Relaxed surfaces of CrMoO4 (I41md)

Miller indices refer to the conventional cell with roughly a = 6.5 Å, c = 6.0 Å. A slab's termination, or an adsorbate's site, needn't be the most stable one. Unless it was free, the lattice is the bulk crystal's, which may come from another functional.

A (100) slab with OH added as an adsorbate (6 Cr, 1 H, 6 Mo and 25 O atoms, net moment 23 μB), relaxed in r2SCAN+U with the first 12 atoms held:
38
Lattice="6.1661 0 0 0 6.4238 0 0 0 23.6228" pbc="T T F"
O 4.588 6.387 5.963
O 1.652 6.423 6.205
Mo 3.218 6.389 7.056
O 0.061 1.949 7.195
O 3.107 1.99 7.153
O 0.004 4.43 7.205
Cr 0.017 0.001 7.339
O 3.043 4.487 7.271
Cr 1.529 3.189 7.407
Mo 4.676 3.204 7.47
O 4.518 0.024 8.531
O 1.403 0.009 8.701
O 1.604 3.21 9.292
O 4.609 3.194 9.306
Cr 4.592 0.01 10.55
O 6.06 5.087 10.545
Mo 1.633 0.012 10.569
O 3.089 1.26 10.571
O 6.069 1.341 10.57
Mo 0.163 3.215 10.553
Cr 3.081 3.23 10.551
O 3.091 5.185 10.561
O 1.578 3.222 11.818
O 4.618 3.22 11.807
O 1.362 6.421 12.417
O 4.51 6.419 12.602
Mo 4.666 3.221 13.579
Cr 6.155 6.423 13.803
O 3.144 1.962 13.875
O 6.109 1.984 13.908
O 3.147 4.457 13.912
O 6.112 4.45 13.875
Cr 1.528 3.211 13.963
Mo 3.242 0.007 14.09
O 1.658 0.014 14.896
O 4.59 0.01 15.191
O 1.621 3.233 15.794
H 1.146 2.51 16.217

A (100) slab with O added as an adsorbate (6 Cr, 6 Mo and 25 O atoms, net moment 22 μB), relaxed in r2SCAN+U with the first 12 atoms held:
37
Lattice="6.1661 0 0 0 6.4238 0 0 0 23.6228" pbc="T T F"
O 4.588 6.387 5.963
O 1.652 6.423 6.205
Mo 3.218 6.389 7.056
O 0.061 1.949 7.195
O 3.107 1.99 7.153
O 0.004 4.43 7.205
Cr 0.017 0.001 7.339
O 3.043 4.487 7.271
Cr 1.529 3.189 7.407
Mo 4.676 3.204 7.47
O 4.518 0.024 8.531
O 1.403 0.009 8.701
O 1.589 3.203 9.296
O 4.605 3.198 9.307
Cr 4.595 0.011 10.544
Mo 1.633 0.014 10.561
O 3.088 1.26 10.569
O 6.076 1.327 10.575
Mo 0.154 3.214 10.573
Cr 3.07 3.238 10.552
O 6.071 5.093 10.553
O 3.091 5.187 10.554
O 1.57 3.214 11.825
O 4.605 3.224 11.803
O 1.396 6.413 12.431
O 4.507 6.419 12.592
Mo 4.634 3.203 13.59
Cr 0.002 6.419 13.784
O 3.098 1.981 13.897
O 6.161 1.98 13.877
O 3.066 4.446 13.887
O 6.13 4.421 13.894
Cr 1.472 3.196 14.124
Mo 3.203 6.401 14.057
O 1.637 0.005 14.9
O 4.574 6.412 15.143
O 1.575 3.217 15.702

A (100) slab with O added as an adsorbate (6 Cr, 6 Mo and 25 O atoms, net moment 22 μB), relaxed in r2SCAN+U with the first 12 atoms held:
37
Lattice="6.1661 0 0 0 6.4238 0 0 0 23.6228" pbc="T T F"
O 4.588 6.387 5.963
O 1.652 6.423 6.205
Mo 3.218 6.389 7.056
O 0.061 1.949 7.195
O 3.107 1.99 7.153
O 0.004 4.43 7.205
Cr 0.017 0.001 7.339
O 3.043 4.487 7.271
Cr 1.529 3.189 7.407
Mo 4.676 3.204 7.47
O 4.518 0.024 8.531
O 1.403 0.009 8.701
O 1.587 3.215 9.299
O 4.606 3.204 9.3
Cr 4.598 0.024 10.546
Mo 1.637 0.027 10.552
O 3.088 1.272 10.561
O 6.091 1.332 10.564
Mo 0.147 3.225 10.588
Cr 3.076 3.251 10.567
O 6.069 5.105 10.56
O 3.094 5.2 10.556
O 1.567 3.23 11.836
O 4.616 3.197 11.798
O 1.424 6.419 12.436
O 4.513 0.02 12.573
Mo 4.628 3.199 13.619
Cr 0.01 -0.001 13.757
O 0.063 1.97 13.844
O 3.01 4.471 13.812
O 3.06 1.994 13.901
O 6.131 4.42 13.894
Mo 3.176 6.377 14.023
Cr 1.475 3.184 14.111
O 1.629 0.001 14.903
O 4.554 6.41 15.103
O 1.563 3.273 15.67

A (100) slab with O2H added as an adsorbate (6 Cr, 1 H, 6 Mo and 26 O atoms, net moment 23 μB), relaxed in r2SCAN+U with the first 12 atoms held:
39
Lattice="6.1661 0 0 0 6.4238 0 0 0 23.6228" pbc="T T F"
O 4.588 6.387 5.963
O 1.652 6.423 6.205
Mo 3.218 6.389 7.056
O 0.061 1.949 7.195
O 3.107 1.99 7.153
O 0.004 4.43 7.205
Cr 0.017 0.001 7.339
O 3.043 4.487 7.271
Cr 1.529 3.189 7.407
Mo 4.676 3.204 7.47
O 4.518 0.024 8.531
O 1.403 0.009 8.701
O 1.586 3.207 9.305
O 4.631 3.197 9.313
Cr 4.6 0.011 10.545
O 3.105 5.186 10.53
Mo 1.655 0.014 10.554
O 3.1 1.261 10.552
O 6.08 1.332 10.594
Mo 0.152 3.214 10.588
Cr 3.095 3.237 10.556
O 6.068 5.086 10.57
O 1.619 3.224 11.82
O 4.573 3.228 11.856
O 1.443 6.402 12.413
O 4.477 6.418 12.579
O 0.002 1.956 13.65
Cr 0.012 0.005 13.722
Mo 4.695 3.215 13.664
O 6.146 4.476 13.708
Cr 1.489 3.212 13.883
O 3.134 1.989 13.977
O 3.131 4.454 14.013
Mo 3.232 6.421 14.076
O 1.636 0.024 14.873
O 4.624 0.046 15.142
O 0.932 3.196 15.74
O 5.633 3.159 15.832
H 5.516 2.308 16.284

A (100) slab with O2H added as an adsorbate (6 Cr, 1 H, 6 Mo and 26 O atoms, net moment 23 μB), relaxed in r2SCAN+U with the first 12 atoms held:
39
Lattice="6.1661 0 0 0 6.4238 0 0 0 23.6228" pbc="T T F"
O 4.588 6.387 5.963
O 1.652 6.423 6.205
Mo 3.218 6.389 7.056
O 0.061 1.949 7.195
O 3.107 1.99 7.153
O 0.004 4.43 7.205
Cr 0.017 0.001 7.339
O 3.043 4.487 7.271
Cr 1.529 3.189 7.407
Mo 4.676 3.204 7.47
O 4.518 0.024 8.531
O 1.403 0.009 8.701
O 1.606 3.21 9.302
O 4.597 3.196 9.313
Cr 4.607 0.011 10.543
O 6.072 1.34 10.545
O 6.064 5.087 10.527
Mo 1.643 0.014 10.555
O 3.098 1.262 10.577
Mo 0.14 3.216 10.55
Cr 3.092 3.231 10.584
O 3.097 5.186 10.569
O 1.545 3.204 11.821
O 4.646 3.222 11.869
O 1.352 6.423 12.399
O 4.58 0.001 12.553
O 3.088 4.51 13.613
O 3.113 1.909 13.669
Mo 4.691 3.192 13.68
Cr 1.614 3.206 13.845
Cr 6.162 6.409 13.785
O 6.153 1.969 13.937
O 6.156 4.424 13.945
Mo 3.22 6.403 13.983
O 1.675 6.409 14.861
O 4.548 6.363 15.128
O 2.23 3.246 15.704
O 3.699 3.234 15.727
H 3.874 4.038 16.243

A (100) slab with OH added as an adsorbate (6 Cr, 1 H, 6 Mo and 25 O atoms, net moment 23 μB), relaxed in r2SCAN+U with the first 12 atoms held:
38
Lattice="6.1661 0 0 0 6.4238 0 0 0 23.6228" pbc="T T F"
O 4.588 6.387 5.963
O 1.652 6.423 6.205
Mo 3.218 6.389 7.056
O 0.061 1.949 7.195
O 3.107 1.99 7.153
O 0.004 4.43 7.205
Cr 0.017 0.001 7.339
O 3.043 4.487 7.271
Cr 1.529 3.189 7.407
Mo 4.676 3.204 7.47
O 4.518 0.024 8.531
O 1.403 0.009 8.701
O 1.576 3.209 9.31
O 4.615 3.201 9.319
Mo 1.658 0.017 10.545
Cr 4.613 0.01 10.549
O 6.081 5.097 10.549
O 3.112 1.263 10.561
O 6.083 1.332 10.57
Mo 0.092 3.218 10.577
Cr 3.115 3.234 10.586
O 3.107 5.187 10.55
O 1.585 3.192 11.792
O 4.615 3.229 11.907
O 1.419 6.421 12.401
O 4.546 6.411 12.555
Cr 1.573 3.174 13.652
O 3.047 4.466 13.744
Cr 0.025 6.376 13.731
O 0.049 1.929 13.837
O 3.095 1.914 13.812
Mo 4.729 3.155 13.824
O 0.072 4.41 13.784
Mo 3.22 6.367 14.003
O 1.659 6.39 14.873
O 4.582 6.331 15.113
O 4.536 3.402 15.68
H 4.525 4.257 16.124

A (100) slab with O added as an adsorbate (6 Cr, 6 Mo and 25 O atoms, net moment 22 μB), relaxed in r2SCAN+U with the first 12 atoms held:
37
Lattice="6.1661 0 0 0 6.4238 0 0 0 23.6228" pbc="T T F"
O 4.588 6.387 5.963
O 1.652 6.423 6.205
Mo 3.218 6.389 7.056
O 0.061 1.949 7.195
O 3.107 1.99 7.153
O 0.004 4.43 7.205
Cr 0.017 0.001 7.339
O 3.043 4.487 7.271
Cr 1.529 3.189 7.407
Mo 4.676 3.204 7.47
O 4.518 0.024 8.531
O 1.403 0.009 8.701
O 1.489 3.198 9.297
O 4.648 3.19 9.269
O 3.115 1.252 10.545
Cr 3.085 3.208 10.532
O 6.113 5.093 10.537
O 3.117 5.162 10.526
O 6.117 1.309 10.57
Mo 1.659 6.419 10.553
Cr 4.625 6.42 10.563
Mo 0.025 3.204 10.751
O 1.571 3.208 11.804
O 4.672 3.201 11.76
O 1.429 6.401 12.394
O 4.564 6.406 12.555
Cr 1.57 3.197 13.695
O 3.118 1.939 13.818
O 3.12 4.452 13.822
Cr 0.049 6.407 13.753
O 0.068 1.96 13.854
O 0.067 4.432 13.86
Mo 3.267 6.407 14.028
Mo 4.72 3.194 14.238
O 1.698 6.407 14.87
O 4.621 6.409 15.124
O 4.635 3.19 15.897

A (100) slab (6 Cr, 6 Mo and 24 O atoms, net moment 24 μB), relaxed in r2SCAN+U with the first 12 atoms held:
36
Lattice="6.1661 0 0 0 6.4238 0 0 0 23.6228" pbc="T T F"
O 4.588 6.387 5.963
O 1.652 6.423 6.205
Mo 3.218 6.389 7.056
O 0.061 1.949 7.195
O 3.107 1.99 7.153
O 0.004 4.43 7.205
Cr 0.017 0.001 7.339
O 3.043 4.487 7.271
Cr 1.529 3.189 7.407
Mo 4.676 3.204 7.47
O 4.518 0.024 8.531
O 1.403 0.009 8.701
O 1.575 3.216 9.302
O 4.61 3.206 9.312
Mo 1.64 0.027 10.562
Cr 4.599 0.023 10.561
O 3.095 1.274 10.562
O 6.085 1.335 10.562
Mo 0.101 3.223 10.561
Cr 3.09 3.25 10.561
O 6.069 5.103 10.56
O 3.097 5.197 10.561
O 1.575 3.217 11.821
O 4.611 3.209 11.811
O 1.401 0.009 12.421
O 4.519 0.023 12.592
Cr 1.528 3.192 13.716
Mo 4.676 3.205 13.653
Cr 0.017 0.002 13.784
O 0.061 1.951 13.925
O 0.003 4.431 13.921
O 3.044 4.489 13.853
O 3.106 1.991 13.968
Mo 3.219 6.39 14.068
O 1.652 0 14.918
O 4.589 6.392 15.161

A (100) slab with O2H added as an adsorbate (6 Cr, 1 H, 6 Mo and 26 O atoms, net moment 23 μB), relaxed in r2SCAN+U with the first 12 atoms held:
39
Lattice="6.1661 0 0 0 6.4238 0 0 0 23.6228" pbc="T T F"
O 4.588 6.387 5.963
O 1.652 6.423 6.205
Mo 3.218 6.389 7.056
O 0.061 1.949 7.195
O 3.107 1.99 7.153
O 0.004 4.43 7.205
Cr 0.017 0.001 7.339
O 3.043 4.487 7.271
Cr 1.529 3.189 7.407
Mo 4.676 3.204 7.47
O 4.518 0.024 8.531
O 1.403 0.009 8.701
O 1.591 3.205 9.31
O 4.603 3.2 9.319
Mo 1.659 0.017 10.549
Cr 4.62 0.01 10.543
O 6.08 1.334 10.549
O 6.075 5.085 10.531
O 3.11 1.262 10.573
Mo 0.113 3.213 10.563
Cr 3.103 3.236 10.595
O 3.108 5.186 10.56
O 1.555 3.207 11.817
O 4.63 3.229 11.897
O 1.385 0.007 12.392
O 4.609 6.416 12.541
O 3.106 1.904 13.636
O 3.087 4.523 13.62
Cr 1.636 3.205 13.728
Cr 0.034 0.001 13.764
Mo 4.739 3.212 13.757
O 0.055 1.979 13.92
O 0.058 4.439 13.902
Mo 3.247 6.42 13.967
O 1.701 6.409 14.877
O 4.584 6.422 15.096
O 4.024 3.26 15.61
O 2.597 3.218 15.788
H 2.444 4.074 16.227

A (100) slab with O2H added as an adsorbate (6 Cr, 1 H, 6 Mo and 26 O atoms, net moment 23 μB), relaxed in r2SCAN+U with the first 12 atoms held:
39
Lattice="6.1661 0 0 0 6.4238 0 0 0 23.6228" pbc="T T F"
O 4.588 6.387 5.963
O 1.652 6.423 6.205
Mo 3.218 6.389 7.056
O 0.061 1.949 7.195
O 3.107 1.99 7.153
O 0.004 4.43 7.205
Cr 0.017 0.001 7.339
O 3.043 4.487 7.271
Cr 1.529 3.189 7.407
Mo 4.676 3.204 7.47
O 4.518 0.024 8.531
O 1.403 0.009 8.701
O 1.57 3.199 9.312
O 4.62 3.194 9.317
Mo 1.651 0.007 10.545
Cr 4.599 0.001 10.542
O 3.1 1.252 10.549
O 3.099 5.177 10.536
O 6.079 1.317 10.585
Mo 0.103 3.207 10.593
Cr 3.101 3.226 10.573
O 6.075 5.088 10.558
O 1.599 3.196 11.818
O 4.597 3.215 11.868
O 1.442 6.412 12.413
O 4.467 6.405 12.559
O 6.15 4.457 13.634
O 6.152 1.937 13.686
Cr 1.455 3.196 13.727
Cr 6.157 6.407 13.696
Mo 4.642 3.188 13.763
O 3.048 1.947 13.902
O 3.04 4.429 13.915
Mo 3.185 6.398 14.032
O 1.605 6.392 14.885
O 4.568 6.394 15.099
O 5.153 3.274 15.671
O 0.405 3.294 15.891
H 0.512 4.19 16.254

A (100) slab with O2H added as an adsorbate (6 Cr, 1 H, 6 Mo and 26 O atoms, net moment 23 μB), relaxed in r2SCAN+U with the first 12 atoms held:
39
Lattice="6.1661 0 0 0 6.4238 0 0 0 23.6228" pbc="T T F"
O 4.588 6.387 5.963
O 1.652 6.423 6.205
Mo 3.218 6.389 7.056
O 0.061 1.949 7.195
O 3.107 1.99 7.153
O 0.004 4.43 7.205
Cr 0.017 0.001 7.339
O 3.043 4.487 7.271
Cr 1.529 3.189 7.407
Mo 4.676 3.204 7.47
O 4.518 0.024 8.531
O 1.403 0.009 8.701
O 1.593 3.209 9.309
O 4.603 3.193 9.318
Mo 1.658 0.011 10.548
Cr 4.619 0.01 10.542
O 6.07 5.088 10.524
O 3.108 1.26 10.573
O 6.082 1.34 10.554
Mo 0.115 3.217 10.562
Cr 3.104 3.229 10.595
O 3.11 5.184 10.559
O 1.555 3.225 11.817
O 4.631 3.226 11.898
O 1.384 6.408 12.39
O 4.609 6.412 12.539
O 3.098 1.896 13.599
Cr 1.636 3.207 13.729
O 3.093 4.518 13.653
Mo 4.74 3.212 13.759
Cr 0.036 6.422 13.763
O 0.057 1.981 13.901
O 0.058 4.442 13.921
Mo 3.25 6.421 13.963
O 1.703 0.033 14.873
O 4.582 0.017 15.096
O 4.031 3.149 15.607
O 2.602 3.155 15.783
H 2.469 2.288 16.205

A (100) slab (6 Cr, 6 Mo and 24 O atoms, net moment 24 μB), relaxed in r2SCAN+U with the first 12 atoms held:
36
Lattice="6.1661 0 0 0 6.4238 0 0 0 23.6228" pbc="T T F"
O 4.588 6.387 5.963
O 1.652 6.423 6.205
Mo 3.218 6.389 7.056
O 0.061 1.949 7.195
O 3.107 1.99 7.153
O 0.004 4.43 7.205
Cr 0.017 0.001 7.339
O 3.043 4.487 7.271
Cr 1.529 3.189 7.407
Mo 4.676 3.204 7.47
O 4.518 0.024 8.531
O 1.403 0.009 8.701
O 1.576 3.205 9.302
O 4.612 3.187 9.313
O 6.076 5.097 10.539
Mo 1.641 0 10.561
Cr 4.599 0.001 10.561
O 3.096 1.252 10.569
O 6.077 1.329 10.583
Mo 0.103 3.213 10.562
Cr 3.091 3.212 10.562
O 3.097 5.174 10.553
O 1.576 3.222 11.821
O 4.612 3.24 11.811
O 1.402 6.411 12.42
O 4.519 6.403 12.592
Cr 1.529 3.239 13.716
Mo 4.677 3.225 13.653
Cr 0.018 0.002 13.784
O 3.044 1.941 13.848
O 0.003 1.997 13.913
O 0.061 4.478 13.934
O 3.108 4.438 13.975
Mo 3.219 0.039 14.067
O 1.652 0.007 14.917
O 4.589 0.043 15.161
